Relaxed structures: Fm-3m Ag(110) on Cmcm InPO4(112)

9 cells of Ag(110) on 2 of InPO4(112), with [3-32] along [1-10]; the film is strained by +3.6% and −2.9% in the plane and −0.6% along its normal. The learned potential PET-MAD placed the film on the substrate, for up to three pairs of terminations. DFT then relaxed up to 6 Å on each side of the interface, with the rest of the substrate held and the rest of the film rigid, and the same atoms of each slab alone.

The interface (Ag72In28O112P28), relaxed in r2SCAN+rVV10:
240
Lattice="-9.5663 0 0 3.6287 -11.1517 0 0 0 43.2" pbc="T T F"
O -5.147 -3.308 6.646
O -0.363 -3.308 6.646
O -6.895 -5.247 6.698
O -2.112 -5.247 6.698
O -2.489 -8.832 7.251
O 2.294 -8.832 7.251
O -5.228 -0.039 7.287
O -0.445 -0.039 7.287
P -6.338 -3.95 7.38
P -1.555 -3.95 7.38
O -7.332 -2.8 7.557
O -2.549 -2.8 7.557
In -4.27 -1.773 7.785
In 0.513 -1.773 7.785
In -6.694 -6.964 7.858
In -1.911 -6.964 7.858
P -2.344 -10.122 8.125
P 2.439 -10.122 8.125
O -3.726 -10.692 8.51
O 1.057 -10.692 8.51
O -4.808 -7.275 8.692
O -0.025 -7.275 8.692
O -5.812 -4.461 8.733
O -1.029 -4.461 8.733
O -6.387 -9.691 9.396
O -1.604 -9.691 9.396
O -2.74 -6.623 9.797
O 2.043 -6.623 9.797
O -9.086 -1.322 9.898
O -4.303 -1.322 9.898
P -4.233 -7.034 10.093
P 0.55 -7.034 10.093
O -8.254 -3.622 10.174
O -3.471 -3.622 10.174
In -4.735 -10.408 10.395
In 0.048 -10.408 10.395
In -6.583 -4.807 10.6
In -1.8 -4.807 10.6
O -4.847 -5.942 10.931
O -0.064 -5.942 10.931
P -4.173 -2.518 10.919
P 0.61 -2.518 10.919
O -4.25 -8.32 10.962
O 0.533 -8.32 10.962
O -5.618 -2.959 11.293
O -0.835 -2.959 11.293
O -3.089 -10.986 11.516
O 1.695 -10.986 11.516
O -8.293 -2.02 12.182
O -3.51 -2.02 12.182
O -5.754 -10.097 12.473
O -0.971 -10.097 12.473
O -7.178 -4.729 12.632
O -2.395 -4.729 12.632
P -2.434 -10.534 12.808
P 2.349 -10.534 12.808
O -6.479 -7.103 12.826
O -1.695 -7.103 12.826
In -4.783 -8.252 13.196
In 0 -8.252 13.196
In -6.598 -2.676 13.196
In -1.814 -2.676 13.196
O -3.088 -9.402 13.566
O 1.695 -9.402 13.566
P -7.132 -5.97 13.583
P -2.349 -5.97 13.583
O -6.017 -0.623 13.759
O -1.234 -0.623 13.759
O -3.813 -6.407 13.918
O 0.971 -6.407 13.918
O -4.902 -3.332 14.209
O -0.119 -3.332 14.209
O -6.479 -5.533 14.874
O -1.695 -5.533 14.874
O -7.568 -2.458 15.165
O -2.785 -2.458 15.165
O -5.363 -8.242 15.324
O -0.58 -8.242 15.324
O -4.664 -10.616 15.518
O 0.119 -10.616 15.518
P -4.249 -2.895 15.5
P 0.534 -2.895 15.5
In -4.783 -6.189 15.888
In 0 -6.189 15.888
In -6.598 -0.613 15.888
In -1.814 -0.613 15.888
P -5.318 -9.483 16.275
P -0.535 -9.483 16.275
O -4.902 -1.763 16.258
O -0.119 -1.763 16.258
O -4.203 -4.136 16.451
O 0.58 -4.136 16.451
O -1.998 -9.92 16.61
O 2.785 -9.92 16.61
O -3.088 -6.845 16.901
O 1.695 -6.845 16.901
O -4.664 -9.046 17.566
O 0.119 -9.046 17.566
O -5.754 -5.971 17.857
O -0.971 -5.971 17.857
O -7.178 -0.603 18.016
O -2.395 -0.603 18.016
P -7.217 -6.408 18.192
P -2.434 -6.408 18.192
O -6.479 -2.977 18.21
O -1.695 -2.977 18.21
In -2.969 -9.702 18.58
In 1.814 -9.702 18.58
In -4.783 -4.126 18.58
In 0 -4.126 18.58
O -3.088 -5.275 18.95
O 1.695 -5.275 18.95
P -7.132 -1.844 18.967
P -2.349 -1.844 18.967
O -2.389 -7.649 19.143
O 2.395 -7.649 19.143
O -8.596 -2.281 19.302
O -3.813 -2.281 19.302
O -6.057 -10.358 19.593
O -1.273 -10.358 19.593
O -6.476 -1.414 20.263
O -1.699 -1.404 20.26
O -3.942 -9.386 20.508
O 0.853 -9.438 20.525
O -5.318 -4.128 20.76
O -0.502 -4.12 20.772
P -5.364 -9.907 20.854
P -0.595 -9.91 20.862
O -4.675 -6.516 20.96
O 0.11 -6.514 20.967
In -2.898 -7.556 21.274
In 1.848 -7.613 21.308
In -4.787 -2.074 21.276
In -0.017 -2.054 21.276
O -6.089 -8.885 21.713
O -1.286 -8.835 21.669
P -5.311 -5.371 21.727
P -0.503 -5.359 21.741
O -8.831 -0.031 21.753
O -4.107 -0.029 21.776
O -6.789 -5.783 22.045
O -1.99 -5.736 22.057
O -3.133 -2.682 22.347
O -7.943 -2.705 22.352
O -4.681 -4.981 23.051
O 0.142 -5 23.065
O -5.855 -1.664 23.193
O -1.047 -1.562 23.152
O 1.348 -7.775 23.41
O -3.382 -7.638 23.372
O -2.949 -10.12 23.573
P -7.246 -2.248 23.614
P -2.391 -2.24 23.601
In -1.11 -11.054 23.803
In -5.771 -10.934 23.782
O 1.919 -10.179 23.916
In -7.676 -5.529 24.139
In -2.905 -5.46 24.137
P -3.457 -8.872 24.299
P 1.204 -8.931 24.433
O -3.235 -1.24 24.445
O -6.995 -3.46 24.529
O -2.058 -3.435 24.478
O -8.033 -1.217 24.464
O -0.288 -9.31 24.571
O -4.973 -9.161 24.6
O -2.756 -8.589 25.62
O 1.73 -8.498 25.805
Ag -5.997 -6.799 25.931
Ag 0.684 -6.511 26.607
Ag -4.502 -4.328 26.565
Ag -0.045 -1.761 26.641
Ag -2.645 -0.542 26.614
Ag -1.589 -10.346 26.718
Ag -1.936 -5.485 26.672
Ag -7.028 -2.947 26.754
Ag -4.615 -9.043 26.991
Ag 0.759 -9.165 27.998
Ag 0.245 -4.201 28.04
Ag -2.306 -2.972 28
Ag -4.851 -1.695 27.965
Ag -7.416 -0.44 28.045
Ag 3.13 -10.572 28.114
Ag -1.684 -7.862 28.102
Ag -4.2 -6.593 28.138
Ag -6.748 -5.378 28.127
Ag -6.466 -7.959 29.316
Ag -1.463 -10.381 29.489
Ag 0.574 -6.688 29.46
Ag -1.965 -5.4 29.515
Ag -4.509 -4.117 29.467
Ag -7.058 -2.924 29.514
Ag -0.048 -1.78 29.493
Ag -2.629 -0.521 29.477
Ag -3.952 -9.141 29.576
Ag 3.337 -10.392 30.92
Ag 0.842 -9.147 30.866
Ag -1.699 -7.901 30.924
Ag -4.242 -6.65 30.933
Ag -6.765 -5.455 30.916
Ag 0.272 -4.213 30.93
Ag -2.269 -2.949 30.921
Ag -4.807 -1.705 30.93
Ag -7.337 -0.481 30.926
Ag -1.436 -10.39 32.345
Ag -3.965 -9.15 32.345
Ag -6.494 -7.912 32.345
Ag 0.543 -6.672 32.345
Ag -1.986 -5.433 32.345
Ag -4.515 -4.194 32.345
Ag -7.044 -2.955 32.345
Ag -0.007 -1.716 32.345
Ag -2.536 -0.477 32.345
Ag 3.352 -10.392 33.753
Ag 0.823 -9.152 33.753
Ag -1.706 -7.913 33.753
Ag -4.235 -6.674 33.753
Ag -6.764 -5.435 33.753
Ag 0.273 -4.196 33.753
Ag -2.256 -2.957 33.753
Ag -4.785 -1.718 33.753
Ag -7.314 -0.479 33.753
Ag -1.433 -10.392 35.253
Ag -3.962 -9.153 35.253
Ag -6.491 -7.914 35.253
Ag 0.546 -6.675 35.253
Ag -1.983 -5.436 35.253
Ag -4.512 -4.197 35.253
Ag -7.041 -2.958 35.253
Ag -0.004 -1.719 35.253
Ag -2.533 -0.48 35.253
Ag 3.348 -10.393 36.55
Ag 0.819 -9.154 36.55
Ag -1.71 -7.915 36.55
Ag -4.239 -6.676 36.55
Ag -6.768 -5.437 36.55
Ag 0.269 -4.198 36.55
Ag -2.26 -2.959 36.55
Ag -4.789 -1.72 36.55
Ag -7.318 -0.481 36.55

The strained slab of Fm-3m Ag(110) alone (Ag72), relaxed in r2SCAN+rVV10:
72
Lattice="-9.5663 0 0 3.6287 -11.1517 0 0 0 23.04" pbc="T T F"
Ag -1.436 -10.347 6.594
Ag -3.965 -9.109 6.595
Ag -6.494 -7.869 6.595
Ag 0.543 -6.631 6.595
Ag -1.985 -5.392 6.595
Ag -4.514 -4.152 6.596
Ag -7.044 -2.914 6.595
Ag -0.007 -1.677 6.594
Ag -2.536 -0.435 6.595
Ag 3.348 -10.348 7.89
Ag 0.819 -9.108 7.894
Ag -1.709 -7.869 7.892
Ag -4.238 -6.63 7.892
Ag -6.767 -5.391 7.893
Ag 0.27 -4.153 7.895
Ag -2.259 -2.912 7.893
Ag -4.788 -1.673 7.891
Ag -7.317 -0.435 7.894
Ag -1.435 -10.347 9.396
Ag -3.964 -9.108 9.398
Ag -6.493 -7.869 9.397
Ag 0.544 -6.631 9.397
Ag -1.984 -5.392 9.396
Ag -4.513 -4.151 9.398
Ag -7.041 -2.913 9.398
Ag -0.004 -1.673 9.396
Ag -2.533 -0.435 9.398
Ag 3.349 -10.347 10.798
Ag 0.82 -9.109 10.799
Ag -1.71 -7.87 10.798
Ag -4.239 -6.63 10.798
Ag -6.768 -5.391 10.799
Ag 0.269 -4.152 10.798
Ag -2.259 -2.914 10.798
Ag -4.787 -1.673 10.798
Ag -7.316 -0.435 10.8
Ag -1.432 -10.348 12.241
Ag -3.961 -9.109 12.241
Ag -6.49 -7.87 12.241
Ag 0.547 -6.631 12.241
Ag -1.982 -5.391 12.241
Ag -4.511 -4.152 12.241
Ag -7.04 -2.913 12.241
Ag -0.003 -1.674 12.241
Ag -2.532 -0.435 12.241
Ag 3.356 -10.35 13.649
Ag 0.827 -9.111 13.649
Ag -1.702 -7.872 13.649
Ag -4.231 -6.633 13.649
Ag -6.76 -5.394 13.649
Ag 0.277 -4.154 13.649
Ag -2.252 -2.915 13.649
Ag -4.781 -1.676 13.649
Ag -7.31 -0.437 13.649
Ag -1.429 -10.351 15.149
Ag -3.958 -9.111 15.149
Ag -6.487 -7.872 15.149
Ag 0.55 -6.633 15.149
Ag -1.979 -5.394 15.149
Ag -4.508 -4.155 15.149
Ag -7.037 -2.916 15.149
Ag 0 -1.677 15.149
Ag -2.529 -0.438 15.149
Ag 3.352 -10.352 16.446
Ag 0.823 -9.113 16.446
Ag -1.706 -7.873 16.446
Ag -4.235 -6.635 16.446
Ag -6.764 -5.395 16.446
Ag 0.273 -4.156 16.446
Ag -2.256 -2.917 16.446
Ag -4.785 -1.678 16.446
Ag -7.314 -0.439 16.446
